Relaxed crystal structures

SmMgCu (P-62m), relaxed in r2SCAN:
{"group": "P-62m", "cell": {"a": 7.555, "c": 4.021}, "sites": [["Sm", "3f", 0.5834, 0, 0], ["Mg", "3g", 0.2381, 0, 0.5], ["Cu", "1a", 0, 0, 0], ["Cu", "2d", "1/3", "2/3", 0.5]]}

BaCuH (P63/mmc), relaxed in r2SCAN:
{"group": "P6_3/mmc", "cell": {"a": 4.378, "c": 16.267}, "sites": [["Ba", "4f", "1/3", "2/3", 0.1119], ["Cu", "2b", 0, 0, 0.25], ["Cu", "2d", "1/3", "2/3", 0.75], ["H", "4f", "1/3", "2/3", 0.9434]]}

BaCuSi (P213), relaxed in PBEsol:
{"group": "P2_13", "cell": {"a": 6.532}, "sites": [["Ba", "4a", 0.1255, 0.1255, 0.1255], ["Cu", "4a", 0.8504, 0.8504, 0.8504], ["Si", "4a", 0.4088, 0.4088, 0.4088]]}

BaCuGa (P213), relaxed in r2SCAN:
{"group": "P2_13", "cell": {"a": 6.752}, "sites": [["Ba", "4a", 0.1063, 0.1063, 0.1063], ["Cu", "4a", 0.8413, 0.8413, 0.8413], ["Ga", "4a", 0.4044, 0.4044, 0.4044]]}

BaCuAl (P213), relaxed in r2SCAN:
{"group": "P2_13", "cell": {"a": 6.837}, "sites": [["Ba", "4a", 0.1012, 0.1012, 0.1012], ["Cu", "4a", 0.8405, 0.8405, 0.8405], ["Al", "4a", 0.4015, 0.4015, 0.4015]]}

KCuGe (P213), relaxed in r2SCAN:
{"group": "P2_13", "cell": {"a": 6.626}, "sites": [["K", "4a", 0.1136, 0.1136, 0.1136], ["Cu", "4a", 0.8513, 0.8513, 0.8513], ["Ge", "4a", 0.3988, 0.3988, 0.3988]]}

SrCuGa (Pnma), relaxed in r2SCAN:
{"group": "Pnma", "cell": {"a": 7.51, "b": 4.655, "c": 7.463}, "sites": [["Sr", "4c", 0.0159, 0.25, 0.687], ["Cu", "4c", 0.3192, 0.25, 0.404], ["Ga", "4c", 0.167, 0.25, 0.0843]]}

SrCuGe (Pnma), relaxed in r2SCAN:
{"group": "Pnma", "cell": {"a": 7.437, "b": 4.194, "c": 9.153}, "sites": [["Sr", "4c", -0.0031, 0.25, 0.6961], ["Cu", "4c", 0.3872, 0.25, 0.473], ["Ge", "4c", 0.2058, 0.25, 0.0717]]}

BaCuSi (Pnma), relaxed in r2SCAN:
{"group": "Pnma", "cell": {"a": 7.675, "b": 4.169, "c": 9.906}, "sites": [["Ba", "4c", 0.0006, 0.25, 0.6961], ["Cu", "4c", 0.3956, 0.25, 0.4819], ["Si", "4c", 0.1958, 0.25, 0.056]]}

BaCuGe (Pnma), relaxed in r2SCAN:
{"group": "Pnma", "cell": {"a": 7.732, "b": 4.247, "c": 9.886}, "sites": [["Ba", "4c", -0.0003, 0.25, 0.6973], ["Cu", "4c", 0.3964, 0.25, 0.4809], ["Ge", "4c", 0.2018, 0.25, 0.0602]]}

BaCuGe (C2/m), relaxed in r2SCAN:
{"group": "C2/m", "cell": {"a": 7.941, "b": 9.97, "c": 4.179, "beta": 105.71}, "sites": [["Ba", "4g", 0, 0.1938, 0], ["Cu", "4i", 0.4095, 0, 0.2099], ["Ge", "4i", 0.2671, 0, 0.6342]]}

SrCuGa (P213), relaxed in r2SCAN:
{"group": "P2_13", "cell": {"a": 6.565}, "sites": [["Sr", "4a", 0.1102, 0.1102, 0.1102], ["Cu", "4a", 0.8358, 0.8358, 0.8358], ["Ga", "4a", 0.4103, 0.4103, 0.4103]]}

BaCuSi (C2/m), relaxed in r2SCAN:
{"group": "C2/m", "cell": {"a": 7.87, "b": 9.939, "c": 4.12, "beta": 105.54}, "sites": [["Ba", "4g", 0, 0.1913, 0], ["Cu", "4i", 0.4074, 0, 0.2083], ["Si", "4i", 0.2754, 0, 0.6385]]}

BaCuGa (P4/nmm), relaxed in r2SCAN:
{"group": "P4/nmm", "origin": 2, "cell": {"a": 4.303, "c": 9.605}, "sites": [["Ba", "2c", 0.25, 0.25, 0.713], ["Cu", "2a", 0.75, 0.25, 0], ["Ga", "2c", 0.25, 0.25, 0.1207]]}

BaCuGa (C2/m), relaxed in r2SCAN:
{"group": "C2/m", "cell": {"a": 7.974, "b": 9.947, "c": 4.322, "beta": 106.76}, "sites": [["Ba", "4g", 0, 0.1923, 0], ["Cu", "4i", 0.4057, 0, 0.2061], ["Ga", "4i", 0.2752, 0, 0.6334]]}

BaCuGa (C2/m), relaxed in r2SCAN:
{"group": "C2/m", "cell": {"a": 12.787, "b": 4.309, "c": 6.028, "beta": 104.2}, "sites": [["Ba", "4i", 0.1005, 0, 0.315], ["Cu", "4i", 0.2086, 0, 0.8926], ["Ga", "4i", 0.3768, 0, 0.186]]}
